Relaxed crystal structures

ZrTaO4 (P21/c), relaxed in r2SCAN:
{"group": "P2_1/c", "cell": {"a": 5.776, "b": 4.845, "c": 5.793, "beta": 114.04}, "sites": [["Zr", "2a", 0, 0, 0], ["Ta", "2d", 0.5, 0, 0.5], ["O", "4e", 0.1619, 0.1912, 0.3619], ["O", "4e", 0.3633, 0.7097, 0.6661]]}

HfNbO4 (P21/c), relaxed in r2SCAN:
{"group": "P2_1/c", "cell": {"a": 5.764, "b": 4.785, "c": 5.789, "beta": 112.57}, "sites": [["Hf", "2a", 0, 0, 0], ["Nb", "2d", 0.5, 0, 0.5], ["O", "4e", 0.1506, 0.1949, 0.3458], ["O", "4e", 0.3511, 0.7056, 0.6484]]}

HfNbTe4 (P2/m), relaxed in r2SCAN:
{"group": "P2/m", "cell": {"a": 6.725, "b": 3.865, "c": 7.018, "beta": 89.92}, "sites": [["Hf", "1a", 0, 0, 0], ["Nb", "1e", 0.5, 0.5, 0], ["Te", "2m", 0.3369, 0, 0.251], ["Te", "2n", 0.8299, 0.5, 0.2541]]}

HfNbO4 (C2/c), relaxed in r2SCAN:
{"group": "I2/c", "cell": {"a": 5.054, "b": 10.401, "c": 5.09, "beta": 93.73}, "sites": [["Hf", "4e", 0, 0.6312, 0.25], ["Nb", "4e", 0, 0.1064, 0.25], ["O", "8f", 0.2609, 0.0296, 0.0176], ["O", "8f", 0.177, 0.2152, 0.5254]]}

HfNbO4 (I-4m2), relaxed in r2SCAN:
{"group": "I-4m2", "cell": {"a": 3.965, "c": 10.498}, "sites": [["Hf", "2a", 0, 0, 0], ["Nb", "2c", 0, 0.5, 0.25], ["O", "4e", 0, 0, 0.2035], ["O", "4f", 0, 0.5, 0.4505]]}

TiNbO4 (P21/c), relaxed in r2SCAN:
{"group": "P2_1/c", "cell": {"a": 5.593, "b": 4.73, "c": 5.605, "beta": 115}, "sites": [["Ti", "2a", 0, 0, 0], ["Nb", "2d", 0.5, 0, 0.5], ["O", "4e", 0.1505, 0.1983, 0.3471], ["O", "4e", 0.3475, 0.6955, 0.6484]]}

HfNbO4 (P21212), relaxed in r2SCAN:
{"group": "P2_12_12", "cell": {"a": 5.278, "b": 4.839, "c": 5.693}, "sites": [["Nb", "2a", 0, 0, 0.9179], ["Hf", "2b", 0, 0.5, 0.4156], ["O", "4c", 0.1654, 0.277, 0.1217], ["O", "4c", 0.3323, 0.722, 0.367]]}

TiNbO4 (P21), relaxed in r2SCAN:
{"group": "P2_1", "cell": {"a": 4.948, "b": 4.944, "c": 5.155, "beta": 101.37}, "sites": [["Ti", "2a", 0.2763, 0.05, 0.9582], ["Nb", "2a", 0.7173, 0.945, 0.5448], ["O", "2a", 0.0646, 0.3183, 0.1026], ["O", "2a", 0.937, 0.6748, 0.3936], ["O", "2a", 0.4413, 0.7547, 0.2277], ["O", "2a", 0.5641, 0.2466, 0.2713]]}

TiTaO4 (P21), relaxed in SCAN:
{"group": "P2_1", "cell": {"a": 4.948, "b": 4.952, "c": 5.162, "beta": 101.22}, "sites": [["Ti", "2a", 0.2775, 0.05, 0.9574], ["Ta", "2a", 0.7194, 0.9465, 0.5463], ["O", "2a", 0.0726, 0.3297, 0.1074], ["O", "2a", 0.9418, 0.6817, 0.4017], ["O", "2a", 0.4435, 0.7525, 0.2391], ["O", "2a", 0.5633, 0.2443, 0.2806]]}

HfNbO4 (P21), relaxed in SCAN:
{"group": "P2_1", "cell": {"a": 5.061, "b": 5.097, "c": 5.301, "beta": 100.9}, "sites": [["Hf", "2a", 0.2784, 0.05, 0.9557], ["Nb", "2a", 0.721, 0.9569, 0.5426], ["O", "2a", 0.0687, 0.3325, 0.1058], ["O", "2a", 0.9441, 0.6874, 0.3984], ["O", "2a", 0.447, 0.762, 0.2315], ["O", "2a", 0.5603, 0.2523, 0.2692]]}

TiNbO4 (Aem2), relaxed in r2SCAN:
{"group": "Aem2", "cell": {"a": 6.248, "b": 8.008, "c": 5.968}, "sites": [["Ti", "4c", 0.3352, 0.25, 0], ["Nb", "4a", 0, 0, 0.1949], ["O", "4c", 0.0327, 0.25, 0.185], ["O", "4c", 0.4936, 0.25, 0.7323], ["O", "8d", 0.2232, 0.0314, 0.9369]]}

TiNbO4 (Pc), relaxed in SCAN:
{"group": "Pc", "cell": {"a": 4.933, "b": 4.948, "c": 5.155, "beta": 101.25}, "sites": [["Ti", "2a", 0, 0.1936, 0], ["Nb", "2a", 0.4425, 0.2987, 0.5844], ["O", "2a", 0.1658, 0.4941, 0.2696], ["O", "2a", 0.2849, 0.0031, 0.3171], ["O", "2a", 0.6604, 0.4241, 0.9452], ["O", "2a", 0.7879, 0.0711, 0.6515]]}

HfNbO4 (P-1), relaxed in r2SCAN:
{"group": "P-1", "cell": {"a": 5.076, "b": 7.35, "c": 7.385, "alpha": 87.96, "beta": 82.01, "gamma": 82.45}, "sites": [["Hf", "2i", 0.2231, 0.3786, 0.3292], ["Hf", "2i", 0.2242, 0.8329, 0.3767], ["Nb", "2i", 0.2191, 0.3241, 0.8793], ["Nb", "2i", 0.22, 0.8734, 0.8338], ["O", "2i", 0.0478, 0.3665, 0.6113], ["O", "2i", 0.0542, 0.6114, 0.8675], ["O", "2i", 0.056, 0.1132, 0.3671], ["O", "2i", 0.0664, 0.8698, 0.1147], ["O", "2i", 0.4187, 0.0893, 0.7625], ["O", "2i", 0.433, 0.7666, 0.5923], ["O", "2i", 0.4396, 0.2627, 0.0846], ["O", "2i", 0.4508, 0.5879, 0.267]]}
